Relaxed structures from a DFT study of one Ti atom on free-standing graphene with a trivacancy

They can include metastable forms and reference structures, such as a clean host or a free molecule. Learned potentials proposed many of the starting structures, and made any amorphous part.

A slab (C69Ti, net moment 2 μB), relaxed in r2SCAN+rVV10:
70
Lattice="14.7285 0 0 -7.3642 12.7552 0 0 0 14" pbc="T T F"
C 4.905 10.06 6.843
C 6.124 10.735 6.767
C 2.393 0.135 6.863
C 2.434 1.543 6.93
C 4.905 5.807 6.949
C 3.681 6.521 6.943
C 3.68 7.939 6.924
C 6.135 7.932 6.934
C 4.905 8.641 6.898
C 2.457 8.654 6.937
C 2.462 10.073 6.948
C 3.688 10.776 6.926
C 4.881 0.144 6.965
C 7.363 0.143 6.995
C 9.844 0.145 7.027
C -0.002 1.58 7.003
C 4.896 1.556 6.954
C 7.363 1.561 6.995
C 9.83 1.556 7.039
C -1.208 2.289 7.04
C 1.205 2.288 6.969
C 3.667 2.259 6.954
C 6.132 2.265 6.972
C 8.593 2.265 7.02
C 11.058 2.26 7.046
C -1.226 3.703 7.03
C 1.223 3.703 6.985
C 3.674 3.683 6.959
C 6.134 3.68 6.974
C 8.592 3.68 7.022
C 11.051 3.684 7.046
C -2.457 4.405 7.047
C -0.002 4.411 7.01
C 2.453 4.404 6.967
C 4.902 4.389 6.96
C 7.363 4.387 6.999
C 9.824 4.39 7.043
C -0.001 5.829 7.011
C 2.454 5.818 6.963
C 7.363 5.807 7.001
C -1.229 6.533 7.038
C 1.226 6.532 6.982
C 6.135 6.514 6.957
C 8.59 6.514 7.048
C -1.229 7.949 7.041
C 1.226 7.949 6.974
C 7.363 8.626 7.001
C -0.001 8.656 7.006
C -0.001 10.076 7.002
C 7.363 10.067 6.999
C -1.232 10.781 7.012
C 1.229 10.781 6.987
C -3.742 12.201 6.96
C -1.241 12.195 6.993
C 1.238 12.195 7
C 3.74 12.201 7.034
Ti 7.36 12.276 6.997
C 12.333 0.135 7.133
C 12.291 1.544 7.071
C -2.457 5.818 7.054
C 9.821 5.808 7.058
C -3.684 6.521 7.069
C -3.683 7.94 7.085
C 8.591 7.932 7.072
C -4.908 8.642 7.107
C -2.459 8.654 7.073
C -2.465 10.073 7.055
C -3.691 10.776 7.074
C -4.908 10.061 7.159
C -6.128 10.737 7.233

A slab (C69Ti, net moment 2 μB), relaxed in r2SCAN+rVV10:
70
Lattice="14.7285 0 0 -7.3642 12.7552 0 0 0 14" pbc="T T F"
C -4.908 10.059 6.84
C -6.128 10.734 6.767
C 12.333 0.134 6.861
C 12.292 1.542 6.922
C 9.83 1.554 6.946
C 11.058 2.258 6.946
C 9.821 5.806 6.945
C -3.684 6.52 6.937
C -3.683 7.938 6.919
C 8.591 7.93 6.934
C -4.909 8.64 6.896
C -2.46 8.653 6.929
C -2.465 10.071 6.94
C -3.692 10.774 6.92
C 4.881 0.143 7.021
C 7.363 0.142 6.986
C 9.844 0.143 6.958
C -0.002 1.579 6.99
C 4.896 1.554 7.034
C 7.363 1.559 6.988
C -1.208 2.288 6.957
C 1.205 2.287 7.03
C 3.667 2.258 7.041
C 6.132 2.264 7.015
C 8.593 2.264 6.966
C -1.226 3.701 6.973
C 1.223 3.701 7.021
C 3.674 3.682 7.043
C 6.134 3.678 7.02
C 8.592 3.678 6.97
C 11.051 3.682 6.951
C -2.457 4.403 6.957
C -0.002 4.409 6.999
C 2.453 4.403 7.042
C 4.902 4.388 7.042
C 7.363 4.386 6.998
C 9.824 4.388 6.954
C -2.458 5.817 6.953
C -0.002 5.827 7.001
C 7.363 5.806 7.002
C -1.229 6.531 6.972
C 1.226 6.531 7.031
C 8.59 6.512 6.956
C -1.229 7.947 6.964
C 1.226 7.947 7.034
C 7.363 8.625 7.004
C -0.002 8.655 6.997
C -0.001 10.074 6.992
C 2.462 10.072 7.049
C 7.363 10.065 7.003
C -1.232 10.779 6.977
C 1.229 10.779 7.003
C -3.742 12.199 7.03
C -1.241 12.193 6.99
C 1.238 12.193 6.984
C 3.74 12.199 6.956
Ti 7.362 12.274 7.003
C 2.393 0.134 7.131
C 2.434 1.542 7.065
C 2.454 5.817 7.05
C 4.905 5.806 7.059
C 3.681 6.52 7.068
C 6.135 6.512 7.05
C 3.679 7.938 7.085
C 6.135 7.93 7.074
C 4.905 8.64 7.108
C 2.456 8.653 7.068
C 3.688 10.774 7.07
C 4.905 10.059 7.158
C 6.124 10.735 7.233

A slab (C69), relaxed in r2SCAN+rVV10:
69
Lattice="14.7285 0 0 -7.3642 12.7552 0 0 0 14" pbc="T T F"
C 4.869 0.108 0.043
C 7.325 0.117 0.046
C 9.781 0.107 0.04
C 2.363 1.369 0.022
C 12.286 1.369 0.026
C 4.864 1.518 0.035
C 7.325 1.543 0.042
C 9.786 1.518 0.038
C -0.04 1.597 0.01
C 1.186 2.184 0.011
C 3.608 2.162 0.025
C 11.042 2.161 0.032
C 13.463 2.184 0.016
C 6.095 2.251 0.037
C 8.554 2.251 0.04
C -1.276 3.626 0.017
C 1.196 3.626 0.011
C 3.632 3.62 0.02
C 11.017 3.62 0.031
C 6.1 3.676 0.032
C 8.549 3.676 0.037
C -2.5 4.35 0.026
C -0.04 4.326 0.014
C 2.421 4.35 0.014
C 4.863 4.372 0.025
C 7.325 4.404 0.036
C 9.786 4.372 0.036
C -2.507 5.778 0.032
C -0.04 5.755 0.02
C 2.428 5.778 0.017
C 4.883 5.821 0.025
C 7.325 5.849 0.035
C 9.766 5.821 0.038
C -3.733 6.517 0.039
C -1.267 6.47 0.03
C 1.187 6.47 0.021
C 3.654 6.517 0.022
C 6.112 6.58 0.031
C 8.537 6.58 0.039
C -3.738 7.949 0.045
C -1.265 7.891 0.039
C 1.186 7.891 0.03
C 3.658 7.949 0.026
C 6.126 8.051 0.031
C 8.523 8.051 0.04
C -2.489 8.609 0.047
C -0.04 8.601 0.039
C 2.41 8.609 0.03
C -4.962 8.71 0.045
C 4.883 8.71 0.029
C 7.324 8.864 0.036
C -0.04 10.028 0.046
C 2.391 10.024 0.036
C -4.944 10.142 0.044
C 4.864 10.142 0.031
C 7.324 10.485 0.034
C -3.665 10.731 0.049
C 1.172 10.741 0.043
C 3.586 10.731 0.035
C -6.026 11.082 0.036
C 5.946 11.082 0.031
C -3.715 12.134 0.043
C 3.635 12.134 0.036
C -1.262 12.157 0.048
C 1.183 12.157 0.044
C -5.013 12.662 0.033
C 4.934 12.66 0.032
C -2.471 10.024 0.051
C -1.252 10.741 0.05
